Relaxed point defects in Sr3P2O (P4/mbm)

Each is one defect in a periodic cell, named by the atoms that it adds and removes. Nearby atoms may have rearranged, and its site needn't be the most stable one. Unless it was free, the lattice is the bulk crystal's, which may come from another functional.

Sr in place of one O atom (O7P16Sr25, charge -2), relaxed in r2SCAN+rVV10:
48
Lattice="-7.5188 -7.5188 0 7.5188 -7.5188 0 0 -7.5188 9.536" pbc="T T T"
P 0.789 -12.043 0.004
P -0.784 -10.457 0.054
P -1.065 -2.548 0.152
P -4.92 -8.635 0.286
Sr 1.483 -3.467 2.007
Sr -2.428 -8.705 2.242
Sr -1.389 -4.977 2.168
Sr 2.682 -13.358 2.295
Sr 4.846 -8.926 2.324
Sr 2.472 -6.428 2.306
Sr -1.467 -12.47 2.389
O -3.802 -11.679 2.365
O 3.773 -11.21 2.401
Sr 1.239 -9.889 2.408
O 0.059 -7.663 2.386
Sr 0.797 -15.924 2.466
P -0.619 -17.787 4.516
P 2.844 -15.706 4.674
P -2.978 -6.704 4.691
Sr -3.833 -11.245 4.751
Sr 3.861 -11.172 4.819
P -0.875 -10.505 4.82
Sr -0.049 -7.51 4.758
P 0.685 -4.577 4.777
P -3.088 -14.219 4.925
P 0.894 -11.892 4.85
P 2.887 -8.316 4.879
Sr -0.209 -14.708 5.024
Sr 1.309 -17.381 7.101
Sr 2.434 -13.735 7.127
O 4.153 -11.18 7.127
O -3.783 -11.128 7.118
O 0.012 -7.405 7.127
O 0.014 -15.296 7.169
Sr 6.195 -12.605 7.154
Sr -2.473 -8.869 7.209
Sr -2.458 -16.329 7.313
Sr -5.114 -13.673 7.258
Sr -1.399 -12.377 7.41
Sr 1.257 -9.885 7.384
P 1.101 -12.424 9.259
Sr 7.405 -14.914 9.396
P 4.519 -14.252 9.399
Sr 3.828 -11.343 9.45
Sr 3.725 -18.685 9.497
P 2.937 -15.809 9.474
Sr -0.009 -15.005 9.524
P -2.755 -13.926 9.513

Sr in place of one O atom (O7P16Sr25, charge -4), loosely relaxed in r2SCAN+rVV10:
48
Lattice="-7.5188 -7.5188 0 7.5188 -7.5188 0 0 -7.5188 9.536" pbc="T T T"
Sr -0.003 -7.598 0.019
P 2.698 -8.647 0.083
P 0.747 -12.171 0.223
P 4.965 -6.477 0.231
Sr -6.12 -10.113 2.326
Sr -0.643 -14.107 2.365
Sr 2.707 -13.609 2.419
O 3.914 -11.435 2.355
O -3.803 -10.88 2.395
Sr 4.815 -9.14 2.368
O -0.275 -7.429 2.373
Sr 2.577 -6.331 2.377
Sr -1.259 -5.141 2.355
Sr 1.338 -10.038 2.474
Sr -2.523 -8.595 2.501
Sr -1.577 -11.592 2.671
P -2.59 -13.928 4.478
P 1.056 -12.507 4.569
P 2.721 -8.63 4.723
Sr -0.006 -7.543 4.744
P 0.786 -4.603 4.671
Sr 3.764 -11.371 4.783
P 6.718 -10.547 4.793
Sr 0.126 -15.222 4.933
P 4.552 -14.245 4.897
Sr -3.862 -11.204 4.851
P 2.994 -15.819 4.974
P -1.163 -10.116 5.039
Sr -1.274 -12.665 6.891
Sr 1.362 -10.133 6.898
Sr -2.44 -16.439 7.047
Sr -5.07 -13.758 6.975
O 0.005 -7.268 7.107
O -0.051 -15.125 7.181
Sr 2.427 -13.716 7.189
O -4.09 -11.468 7.155
O 3.745 -11.33 7.156
Sr 1.338 -17.52 7.302
Sr 6.195 -12.672 7.26
Sr -2.45 -8.758 7.267
Sr 0.144 -7.695 9.295
P -4.509 -15.858 9.353
P -2.931 -14.278 9.398
P -0.812 -10.599 9.435
Sr -3.734 -18.806 9.524
P -0.785 -18.037 9.513
P 0.828 -12.132 9.461
Sr -3.797 -11.381 9.469

Sr in place of one O atom (O7P16Sr25, charge +3, atomic moments summing to 0.3 μB), relaxed in r2SCAN+rVV10:
48
Lattice="-7.5188 -7.5188 0 7.5188 -7.5188 0 0 -7.5188 9.536" pbc="T T T"
Sr -0.065 -7.541 0.017
P -3.028 -6.759 0.011
P 0.882 -12.063 0.06
P -4.725 -8.252 0.116
P -0.585 -2.773 0.177
Sr 0.822 -15.63 2.385
Sr 2.728 -13.24 2.37
Sr -1.487 -12.507 2.389
O -3.692 -11.459 2.381
O 3.957 -11.247 2.378
Sr -5.866 -10.742 2.362
Sr 1.228 -9.877 2.381
Sr 4.876 -8.958 2.384
Sr -2.417 -8.837 2.38
O -0.034 -7.559 2.384
Sr 2.4 -6.396 2.393
Sr -1.312 -5.133 2.382
P -0.591 -17.815 4.594
P 2.801 -15.763 4.668
P 4.487 -14.264 4.724
P 0.883 -12.057 4.672
P -3.046 -14.281 4.788
Sr -3.728 -11.285 4.809
Sr 3.868 -11.185 4.798
P -0.785 -10.558 4.816
P 2.874 -8.317 4.829
Sr -0.056 -7.551 4.752
P 0.734 -4.586 4.803
Sr -0.169 -14.871 5.031
Sr 2.361 -13.631 7.144
Sr 6.11 -12.602 7.077
O 3.788 -11.214 7.142
Sr 1.405 -9.956 7.142
Sr -2.449 -8.835 7.078
O -0.237 -7.366 7.071
Sr 1.363 -17.441 7.153
Sr -2.459 -16.359 7.213
O -0.158 -14.919 7.22
Sr -5.125 -13.603 7.159
Sr -1.423 -12.597 7.211
O -3.727 -11.258 7.157
Sr 7.348 -14.875 9.261
P -0.782 -18.071 9.514
P 2.874 -15.842 9.496
P 4.46 -14.281 9.499
P 0.722 -12.103 9.459
Sr 3.8 -11.299 9.484
Sr -3.643 -11.18 9.498

P in place of one Sr atom (O8P17Sr23, charge +1), loosely relaxed in r2SCAN+rVV10:
48
Lattice="-7.5188 -7.5188 0 7.5188 -7.5188 0 0 -7.5188 9.536" pbc="T T T"
Sr 3.732 -11.172 0.025
P -0.823 -10.395 0.005
P -4.395 -8.418 0.017
Sr 0.062 -7.369 0.037
P -2.986 -6.65 0.027
Sr 3.724 -3.872 0.05
Sr 2.115 -13.832 2.15
Sr -1.322 -12.749 2.288
O -3.676 -11.831 2.344
Sr -6.357 -9.644 2.269
O -0.036 -15.068 2.447
O 3.965 -11.045 2.382
Sr 1.363 -9.88 2.423
Sr -2.291 -8.794 2.352
O 0.029 -7.553 2.448
Sr 5.132 -8.814 2.452
Sr -1.45 -5.06 2.472
Sr 2.34 -6.197 2.597
P 0.822 -12.028 4.7
Sr -3.817 -11.309 4.665
Sr 3.765 -11.282 4.749
P -0.835 -10.519 4.749
P -4.593 -8.324 4.669
P -2.969 -6.769 4.718
P -0.767 -17.973 4.83
Sr -0.03 -14.989 4.814
Sr -0.044 -7.555 4.847
P -2.987 -14.296 4.884
P 0.72 -4.614 4.867
P 2.897 -8.301 4.951
Sr 2.385 -13.666 7.012
Sr -2.557 -9.007 6.977
Sr 1.339 -17.406 7.143
Sr -1.41 -12.601 7.115
O -3.761 -11.268 7.127
Sr 1.466 -9.989 7.146
Sr -2.319 -16.328 7.228
O 0.036 -14.952 7.205
Sr 6.08 -12.538 7.206
O 3.701 -11.516 7.18
Sr -5.109 -13.597 7.306
O -0.164 -7.795 7.374
P -0.373 -7.88 9.016
P 5.052 -14.482 9.414
P -0.925 -10.139 9.448
P 0.797 -19.452 9.514
P 3.085 -15.577 9.508
P 0.601 -11.796 9.53

P in place of one Sr atom (O8P17Sr23, charge -1), loosely relaxed in r2SCAN+rVV10:
48
Lattice="-7.5188 -7.5188 0 7.5188 -7.5188 0 0 -7.5188 9.536" pbc="T T T"
P -0.817 -10.556 0.041
P -0.848 -3.043 0.027
P 0.739 -12.14 0.102
P 5.402 -6.733 0.178
P 0.017 -14.304 0.523
O 0.14 -14.553 2.182
Sr -6.049 -9.991 2.181
Sr 5.038 -8.955 2.242
Sr 1.354 -9.875 2.338
O 0.013 -7.598 2.338
Sr -1.378 -5.126 2.336
Sr 2.534 -13.582 2.354
O -3.861 -11.42 2.369
O 3.737 -11.302 2.377
Sr -2.374 -8.893 2.364
Sr 2.376 -6.201 2.352
Sr -1.458 -12.479 2.526
P -0.757 -17.885 4.63
Sr 0.021 -14.957 4.653
P -2.924 -14.309 4.668
P -4.604 -8.322 4.671
Sr -0.009 -7.538 4.725
P -2.968 -6.783 4.687
P 0.675 -4.571 4.668
P 0.791 -11.941 4.816
Sr -3.878 -11.325 4.815
Sr 3.773 -11.253 4.808
P 2.946 -8.303 4.822
P -0.92 -10.474 4.879
O -0.103 -15.067 7.045
Sr 1.358 -17.433 7.122
Sr -2.305 -16.358 7.076
Sr 2.348 -13.683 7.055
Sr -1.433 -12.663 7.144
O 3.933 -11.743 7.128
O -0.001 -7.503 7.086
Sr 6.229 -12.718 7.159
O -4.041 -11.534 7.156
Sr -5.271 -13.778 7.365
Sr 1.186 -9.678 7.378
Sr -2.214 -8.671 7.39
Sr 3.689 -18.749 9.485
P -4.255 -16.071 9.499
P 2.786 -15.902 9.455
Sr -0.019 -15.074 9.48
P -3.011 -14.221 9.528
P 0.784 -12.105 9.468
Sr 3.831 -11.496 9.475

P in place of one Sr atom (O8P17Sr23, charge -3), loosely relaxed in r2SCAN+rVV10:
48
Lattice="-7.5188 -7.5188 0 7.5188 -7.5188 0 0 -7.5188 9.536" pbc="T T T"
P -4.502 -8.294 0.037
P -0.857 -2.986 0.028
Sr 3.624 -11.128 0.13
P 3.128 -8.113 0.058
Sr 0.111 -7.604 0.085
P 0.69 -10.555 0.891
Sr 2.5 -13.648 2.338
Sr -1.21 -12.472 2.317
Sr -2.288 -8.788 2.35
O -0.016 -15.192 2.407
O 3.927 -11.667 2.396
O -3.911 -11.347 2.401
Sr -6.129 -9.908 2.434
Sr 5.219 -8.732 2.404
O -0.236 -7.235 2.399
Sr 2.413 -6.124 2.4
Sr -1.362 -5.082 2.424
Sr 3.578 -11.169 4.657
P 3.06 -8.163 4.744
Sr 0.105 -7.633 4.69
Sr 0.081 -15.047 4.813
P -2.825 -14.165 4.813
P -6.73 -12.023 4.799
Sr -3.766 -11.254 4.796
P 6.652 -10.489 4.812
P -4.484 -8.298 4.764
P 4.604 -14.214 4.883
P 0.689 -12.121 4.916
P -0.852 -10.506 4.918
Sr -2.408 -16.374 7.131
O 3.598 -11.171 7.108
O 0.147 -7.563 7.122
O 0.205 -15.142 7.202
Sr -5.085 -13.668 7.174
Sr 2.403 -13.646 7.158
Sr -1.426 -12.598 7.248
Sr 6.195 -12.637 7.159
O -3.8 -11.183 7.215
Sr 1.357 -9.913 7.156
Sr -2.404 -8.882 7.176
Sr 1.335 -17.444 7.277
P 0.99 -19.979 9.435
P -1.203 -17.779 9.416
P -2.927 -14.232 9.45
P 4.756 -14.093 9.485
P 0.765 -12.057 9.526
Sr 3.669 -11.269 9.528
Sr 0.057 -7.618 9.526

P in place of one Sr atom (O8P17Sr23, charge -5), loosely relaxed in r2SCAN+rVV10:
48
Lattice="-7.5188 -7.5188 0 7.5188 -7.5188 0 0 -7.5188 9.536" pbc="T T T"
P -4.544 -8.365 0.043
P 0.772 -4.358 0.036
P 3.179 -8.064 0.112
P -0.964 -2.884 0.117
Sr 0.179 -7.905 0.238
Sr 3.264 -11.035 0.355
O 0.082 -14.986 2.389
Sr 2.479 -13.763 2.376
Sr -1.011 -12.377 2.383
O 3.908 -11.884 2.395
O -3.564 -11.261 2.371
P 0.967 -10.069 2.36
Sr -6.159 -9.834 2.379
Sr -2.291 -9.077 2.384
Sr 5.272 -8.526 2.412
O 0.085 -6.871 2.357
Sr 2.349 -6.102 2.353
Sr -1.365 -5.033 2.377
Sr 3.221 -11.049 4.441
Sr 0.182 -7.875 4.477
P -6.722 -11.894 4.687
P 6.571 -10.433 4.681
P -4.499 -8.423 4.71
P 3.145 -8.037 4.71
Sr -3.768 -11.369 4.81
P -2.95 -6.813 4.786
Sr 0.105 -15.057 4.905
P -2.684 -14.136 4.976
P 0.524 -12.214 5.202
P -0.96 -10.585 5.229
Sr 6.225 -12.819 6.823
O 3.488 -11.094 7.006
O 0.236 -7.55 7.002
Sr 1.35 -17.488 7.123
Sr -2.509 -16.563 7.075
Sr -5.144 -13.675 7.16
Sr 2.349 -13.638 7.184
Sr 1.297 -9.926 7.176
Sr -2.519 -8.996 7.188
O 0.401 -15.188 7.281
O -3.898 -11.221 7.295
Sr -1.518 -12.608 7.481
P -0.955 -18.174 9.041
P 0.609 -19.725 9.108
P 4.793 -14.088 9.309
Sr 0.065 -7.526 9.436
P -2.895 -14.378 9.499
Sr 3.745 -11.317 9.451

P in place of one Sr atom (O8P17Sr23, charge -2, atomic moments summing to 0.4 μB), loosely relaxed in r2SCAN+rVV10:
48
Lattice="-7.5188 -7.5188 0 7.5188 -7.5188 0 0 -7.5188 9.536" pbc="T T T"
P -4.491 -8.285 0.049
P 3.095 -8.105 0.046
P -0.825 -2.958 0.036
Sr 3.694 -11.137 0.128
Sr 0.102 -7.552 0.09
P 0.635 -10.631 0.874
O -0.025 -15.118 2.409
Sr 2.489 -13.641 2.364
Sr -1.297 -12.556 2.418
O 3.943 -11.654 2.396
O -3.873 -11.372 2.404
Sr -6.121 -9.897 2.422
Sr -2.311 -8.753 2.388
Sr 5.209 -8.754 2.405
O -0.267 -7.255 2.405
Sr 2.417 -6.124 2.412
Sr -1.346 -5.08 2.431
Sr 3.586 -11.175 4.661
Sr 0.108 -7.642 4.689
Sr 0.067 -15.037 4.817
P -2.839 -14.167 4.803
P -6.717 -12.024 4.796
Sr -3.766 -11.238 4.801
P 6.674 -10.482 4.826
P -4.508 -8.284 4.765
P 3.069 -8.185 4.759
P 4.592 -14.217 4.88
P 0.7 -12.117 4.888
P -0.857 -10.517 4.909
Sr -2.426 -16.381 7.127
Sr -5.087 -13.694 7.141
Sr 6.182 -12.663 7.113
O 3.634 -11.192 7.116
O 0.127 -7.547 7.125
Sr 1.385 -17.408 7.192
O 0.175 -15.16 7.202
Sr 2.383 -13.648 7.155
Sr -1.415 -12.589 7.238
O -3.789 -11.183 7.216
Sr 1.378 -9.909 7.153
Sr -2.401 -8.877 7.163
P 1.053 -19.956 9.407
P -2.922 -14.225 9.422
P -1.203 -17.738 9.473
P 4.752 -14.127 9.498
P 0.757 -12.056 9.521
Sr 3.655 -11.283 9.531
Sr 0.066 -7.613 9.53

P in place of one O atom (O7P17Sr24, charge +1, atomic moments summing to 1 μB), relaxed in r2SCAN+rVV10:
48
Lattice="-7.5188 -7.5188 0 7.5188 -7.5188 0 0 -7.5188 9.536" pbc="T T T"
Sr 3.765 -11.236 0.002
P -0.85 -10.501 0.004
P 2.974 -8.291 0.044
Sr -0.033 -7.525 0.027
P 4.545 -6.734 0.008
Sr 2.513 -13.584 2.335
P -0.013 -15.036 2.382
Sr -1.475 -12.49 2.371
O -3.775 -11.283 2.382
O 3.74 -11.273 2.382
Sr -6.067 -10.061 2.393
Sr 1.335 -9.915 2.38
Sr 4.976 -8.966 2.428
Sr -2.405 -8.846 2.36
O -0.027 -7.512 2.385
Sr 2.38 -6.177 2.404
Sr -1.344 -5.123 2.384
Sr 0.014 -7.502 4.743
P -2.999 -6.735 4.721
P 2.951 -15.813 4.755
P -3.016 -14.242 4.819
P 0.751 -12.081 4.767
P -6.691 -12.044 4.76
Sr 3.727 -11.311 4.762
Sr -3.753 -11.24 4.769
P 6.681 -10.556 4.843
P -0.786 -10.473 4.787
P 2.936 -8.313 4.82
Sr -0.092 -15.064 5.042
O -0.321 -7.425 7.042
Sr -5.042 -13.551 7.128
Sr 6.126 -12.652 7.117
O 3.671 -11.219 7.148
Sr 1.413 -10.009 7.126
Sr -2.408 -8.841 7.129
Sr 1.375 -17.417 7.183
Sr -2.506 -16.514 7.176
Sr 2.377 -13.71 7.172
Sr -1.429 -12.54 7.177
O -3.695 -11.33 7.151
O 0.29 -15.124 7.262
Sr 0.07 -7.488 9.258
P 0.812 -19.512 9.457
P -4.525 -15.821 9.484
P -2.959 -14.231 9.48
P 0.764 -12.072 9.513
Sr 3.73 -11.306 9.53
P -0.778 -10.469 9.534

P in place of one O atom (O7P17Sr24, charge +3, atomic moments summing to 1 μB), loosely relaxed in r2SCAN+rVV10:
48
Lattice="-7.5188 -7.5188 0 7.5188 -7.5188 0 0 -7.5188 9.536" pbc="T T T"
Sr 3.776 -11.224 0
P -0.804 -10.514 0.001
P 3.031 -8.25 0.002
Sr -0.032 -7.526 0.018
Sr 3.757 -3.815 0.002
P -0.748 -2.967 0.004
P 4.623 -6.768 0.114
Sr 2.528 -13.535 2.301
P 0.005 -15.038 2.384
Sr -1.458 -12.486 2.403
O -3.754 -11.273 2.377
O 3.78 -11.289 2.379
Sr -6.058 -10.071 2.359
Sr 1.308 -9.89 2.39
Sr -2.39 -8.866 2.354
O 0.017 -7.529 2.38
Sr 2.395 -6.183 2.407
Sr -1.32 -5.133 2.367
Sr 5.007 -9.026 2.46
P 2.905 -15.791 4.647
Sr 0.032 -7.513 4.742
P -3.021 -14.248 4.802
P 0.76 -12.073 4.756
P -6.711 -12.049 4.759
Sr 3.75 -11.335 4.758
Sr -3.752 -11.229 4.753
P -0.769 -10.472 4.793
P 6.726 -10.532 4.803
P 2.967 -8.333 4.819
P -3.021 -6.792 4.759
Sr -0.106 -15.033 5.082
O -0.365 -7.406 7.03
Sr 2.402 -13.699 7.145
Sr -5.008 -13.534 7.117
Sr 6.142 -12.638 7.131
O -3.695 -11.312 7.141
Sr 1.428 -10.035 7.119
Sr 1.374 -17.437 7.166
Sr -2.498 -16.552 7.181
Sr -1.436 -12.512 7.176
O 3.705 -11.243 7.151
Sr -2.383 -8.857 7.152
O 0.391 -15.157 7.27
Sr 0.113 -7.523 9.223
P 0.802 -19.545 9.497
P -4.491 -15.835 9.493
P -2.961 -14.232 9.478
P 0.777 -12.089 9.504

P in place of one O atom (O7P17Sr24, charge +2, atomic moments summing to 1.5 μB), loosely relaxed in r2SCAN+rVV10:
48
Lattice="-7.5188 -7.5188 0 7.5188 -7.5188 0 0 -7.5188 9.536" pbc="T T T"
P 2.991 -8.295 0.033
Sr -0.029 -7.525 0.023
P 4.558 -6.747 0.02
Sr 2.548 -13.573 2.339
P 0.005 -15.038 2.382
Sr -1.467 -12.497 2.385
O -3.753 -11.274 2.378
O 3.786 -11.293 2.378
Sr -6.044 -10.06 2.377
Sr 1.33 -9.892 2.381
Sr 4.982 -8.989 2.421
Sr -2.392 -8.86 2.366
O 0.016 -7.536 2.382
Sr 2.39 -6.193 2.394
Sr -1.334 -5.128 2.376
P -4.549 -8.292 4.741
Sr 0.032 -7.512 4.741
P -2.98 -6.745 4.727
P -3.004 -14.245 4.801
P 0.775 -12.068 4.766
P -6.705 -12.049 4.762
Sr 3.753 -11.313 4.759
Sr -3.746 -11.242 4.762
P -0.771 -10.478 4.783
P 6.727 -10.527 4.797
P 2.962 -8.319 4.822
Sr -0.067 -15.037 5.058
O -0.322 -7.419 7.033
Sr -5.02 -13.555 7.125
Sr 6.134 -12.657 7.122
O -3.7 -11.352 7.146
O 3.708 -11.209 7.146
Sr 1.422 -10.021 7.123
Sr -2.397 -8.845 7.127
Sr 1.388 -17.419 7.177
Sr -2.493 -16.53 7.173
Sr 2.409 -13.716 7.17
Sr -1.421 -12.527 7.172
O 0.338 -15.143 7.268
Sr 0.074 -7.519 9.244
P 0.799 -19.549 9.505
Sr 3.769 -18.763 9.535
P -0.809 -18.03 9.534
P -4.509 -15.834 9.494
P -2.954 -14.243 9.475
P 0.779 -12.081 9.513
Sr 3.752 -11.319 9.53
P -0.763 -10.488 9.528

O in place of one Sr atom (O9P16Sr23, charge -2), loosely relaxed in r2SCAN+rVV10:
48
Lattice="-7.5188 -7.5188 0 7.5188 -7.5188 0 0 -7.5188 9.536" pbc="T T T"
Sr 0.061 -7.567 0.038
Sr 3.516 -11.125 0.097
O -0.023 -15.225 2.314
Sr 2.513 -13.643 2.268
Sr -1.268 -12.429 2.285
O 3.924 -11.644 2.347
Sr 5.218 -8.724 2.349
O -3.544 -11.096 2.359
Sr -6.195 -9.811 2.367
Sr -2.387 -8.861 2.36
O -0.034 -7.159 2.356
Sr 2.305 -6.233 2.38
Sr -1.353 -5.078 2.362
O 0.844 -12.623 3.685
Sr 3.658 -11.164 4.62
P -0.782 -17.889 4.744
P 2.954 -15.753 4.735
Sr 0.072 -14.773 4.706
P -2.872 -14.087 4.725
Sr -3.874 -11.248 4.738
Sr 0.101 -7.74 4.658
P 0.724 -4.538 4.727
P 3.118 -8.197 4.765
P -2.901 -6.73 4.799
P -1.045 -10.512 4.944
P 0.747 -11.674 5.051
Sr 6.078 -12.577 7.023
Sr 1.333 -17.358 7.072
Sr -2.299 -16.321 7.075
O 0.049 -14.944 7.132
Sr -5.164 -13.619 7.104
O 3.737 -11.27 7.073
O 0.266 -7.61 7.064
Sr 2.396 -13.601 7.16
Sr -1.435 -12.583 7.235
O -3.906 -11.116 7.173
Sr 1.483 -9.809 7.234
Sr -2.476 -8.915 7.154
P 0.659 -19.651 9.296
P -0.782 -17.952 9.377
P -2.937 -14.193 9.401
Sr 0.03 -7.518 9.448
Sr -3.717 -18.761 9.5
P -4.481 -15.806 9.53
P 3.009 -15.653 9.509
P 4.67 -14.165 9.454
P 0.841 -11.929 9.523
P -0.907 -10.494 9.521

O in place of one Sr atom (O9P16Sr23, charge -4), loosely relaxed in r2SCAN+rVV10:
48
Lattice="-7.5188 -7.5188 0 7.5188 -7.5188 0 0 -7.5188 9.536" pbc="T T T"
Sr -3.616 -11.343 0.024
P 2.924 -8.162 0.013
Sr -0.005 -7.522 0.037
P -3.03 -6.659 0.015
P 0.879 -4.481 0.028
Sr 3.077 -11.163 0.503
O 0.181 -14.978 2.374
Sr 2.481 -14.124 2.38
Sr -0.472 -12.3 2.406
O 1.802 -11.971 2.387
O -3.835 -10.989 2.379
O 4.456 -10.889 2.362
Sr -6.092 -9.955 2.361
Sr -2.325 -8.907 2.382
Sr 5.202 -8.705 2.367
O -0.087 -7.15 2.382
Sr 2.256 -6.254 2.378
Sr -1.316 -4.962 2.368
Sr 3.132 -11.18 4.258
P 4.49 -14.205 4.707
P -6.689 -12.012 4.71
Sr -3.69 -11.329 4.731
Sr 0.003 -7.564 4.728
P -0.768 -17.942 4.803
Sr 0.003 -14.995 4.833
P 2.948 -8.158 4.767
P -2.879 -14.227 4.88
P -0.828 -10.386 4.89
P -4.511 -8.36 4.852
P 0.414 -12.138 5.393
Sr 5.844 -12.543 6.791
Sr 1.354 -17.405 7.113
Sr -2.491 -16.483 7.05
Sr -5.222 -13.625 7.132
O 3.756 -11.176 7.057
O 0.255 -7.594 7.104
O 0.206 -15.144 7.189
Sr 2.292 -13.638 7.173
Sr 1.392 -9.88 7.198
O -3.83 -11.205 7.256
Sr -2.536 -9.015 7.262
Sr -1.66 -12.506 7.45
P 0.324 -19.676 8.897
P 4.629 -14.251 9.381
P -0.756 -17.86 9.508
P -4.496 -15.874 9.471
P -0.752 -10.436 9.503
Sr -0.008 -7.487 9.457

O in place of one Sr atom (O9P16Sr23, charge -1, atomic moments summing to 0.5 μB), loosely relaxed in r2SCAN+rVV10:
48
Lattice="-7.5188 -7.5188 0 7.5188 -7.5188 0 0 -7.5188 9.536" pbc="T T T"
P -4.524 -8.277 0.004
Sr 0.078 -7.596 0.035
Sr 3.561 -11.131 0.096
Sr -1.296 -12.471 2.227
O -0.042 -15.201 2.32
Sr 2.527 -13.637 2.275
Sr -2.369 -8.842 2.336
O -0.072 -7.178 2.349
Sr -1.344 -5.064 2.343
O 3.94 -11.605 2.358
O -3.484 -11.112 2.36
Sr -6.213 -9.799 2.351
Sr 5.194 -8.756 2.358
Sr 2.305 -6.252 2.355
O 0.822 -12.63 3.699
Sr 3.656 -11.163 4.633
P 2.978 -15.788 4.747
Sr 0.072 -14.87 4.708
P -2.852 -14.123 4.724
Sr -3.819 -11.262 4.726
Sr 0.064 -7.589 4.675
P 0.767 -4.495 4.713
P -0.8 -17.913 4.758
P 4.586 -14.228 4.792
P 3.065 -8.17 4.785
P -0.93 -10.444 4.932
P 0.664 -11.751 5.031
Sr 6.089 -12.568 7.03
Sr 1.375 -17.367 7.069
Sr -2.326 -16.331 7.066
O 0.041 -14.92 7.126
Sr -5.162 -13.622 7.115
O 3.704 -11.262 7.077
O 0.184 -7.585 7.082
Sr 2.406 -13.598 7.181
O -3.798 -11.159 7.16
Sr -2.453 -8.891 7.158
Sr -1.454 -12.617 7.317
Sr 1.449 -9.777 7.251
P 0.699 -19.619 9.282
P -0.813 -17.979 9.352
P -2.944 -14.225 9.414
P 4.648 -14.151 9.439
Sr -3.74 -18.751 9.506
P 3.037 -15.685 9.502
P 0.823 -11.962 9.49
P -0.862 -10.464 9.521
Sr 0.008 -7.484 9.47

O in place of one Sr atom (O9P16Sr23, charge -3, atomic moments summing to 0.5 μB), loosely relaxed in r2SCAN+rVV10:
48
Lattice="-7.5188 -7.5188 0 7.5188 -7.5188 0 0 -7.5188 9.536" pbc="T T T"
Sr -3.703 -11.344 0.021
P 2.938 -8.15 0.011
Sr -0.011 -7.558 0.041
P -3.025 -6.651 0.016
P 0.826 -4.511 0.023
Sr 3.168 -11.157 0.512
O 0.176 -14.962 2.375
Sr 2.479 -14.113 2.388
Sr -0.464 -12.306 2.406
O 1.823 -11.944 2.362
O -3.876 -10.973 2.378
O 4.509 -10.881 2.387
Sr -6.128 -9.949 2.367
Sr -2.375 -8.914 2.401
Sr 5.218 -8.677 2.381
O -0.076 -7.181 2.379
Sr 2.257 -6.275 2.386
Sr -1.307 -5.004 2.36
Sr 3.161 -11.176 4.264
P 4.5 -14.198 4.716
Sr -3.728 -11.335 4.733
Sr -0.002 -7.582 4.72
P 0.789 -4.509 4.715
P -0.75 -17.934 4.811
Sr 0.001 -14.984 4.836
P 2.949 -8.162 4.778
P 3.004 -15.862 4.863
P -2.886 -14.222 4.871
P -0.858 -10.412 4.887
P 0.432 -12.113 5.365
Sr 5.885 -12.543 6.824
Sr -2.504 -16.491 7.037
O 3.741 -11.196 7.049
Sr 1.38 -17.393 7.107
Sr -5.207 -13.633 7.122
O 0.226 -7.564 7.106
O 0.182 -15.151 7.191
Sr 2.294 -13.638 7.17
O -3.823 -11.207 7.243
Sr 1.397 -9.872 7.193
Sr -2.534 -9.001 7.257
Sr -1.642 -12.52 7.436
P 0.419 -19.621 8.937
P 4.642 -14.234 9.389
P -0.829 -17.936 9.453
P -4.489 -15.867 9.474
P -0.741 -10.42 9.491
Sr 0.004 -7.484 9.462

O in place of one P atom (O9P15Sr24, charge +1), loosely relaxed in r2SCAN+rVV10:
48
Lattice="-7.5188 -7.5188 0 7.5188 -7.5188 0 0 -7.5188 9.536" pbc="T T T"
Sr 3.741 -10.782 0.009
P -0.843 -10.515 0.007
Sr 0.391 -7.594 0.007
O 2.804 -8.416 1.048
Sr 2.517 -13.497 2.249
O -0.411 -14.87 2.328
O 3.81 -11.279 2.345
Sr -6.063 -10.011 2.298
Sr -2.248 -8.764 2.284
Sr -1.366 -5.1 2.268
Sr -1.346 -12.592 2.433
O -3.796 -11.602 2.356
O 0.008 -7.553 2.398
Sr 1.368 -9.848 2.483
Sr 5.117 -8.824 2.477
Sr 2.402 -6.217 2.514
P -4.558 -8.34 4.57
P -3.002 -6.726 4.582
P -0.758 -17.987 4.706
Sr 0.01 -14.998 4.688
P -6.682 -12.044 4.725
P 0.826 -12.036 4.728
Sr -3.696 -11.285 4.72
Sr 3.824 -11.243 4.742
P -0.754 -10.461 4.787
Sr -0.008 -7.452 4.827
P -2.954 -14.278 4.901
P 2.921 -8.289 4.982
Sr 2.363 -13.666 6.889
Sr -2.348 -8.871 6.92
Sr 1.357 -17.435 6.965
Sr 6.165 -12.541 7.048
O 0.22 -15.198 7.138
O 3.741 -11.539 7.142
Sr -2.237 -16.317 7.218
Sr -5.001 -13.484 7.25
Sr -1.398 -12.545 7.235
O -3.727 -11.216 7.159
Sr 1.501 -10.051 7.188
O -0.531 -7.283 7.194
P 3.769 -15.057 9.436
P 0.885 -19.472 9.498
P -4.523 -15.827 9.508
Sr 7.44 -14.998 9.515
P -2.893 -14.224 9.484
P 0.794 -12.113 9.489
Sr 3.77 -11.472 9.529
P -0.727 -10.451 9.516
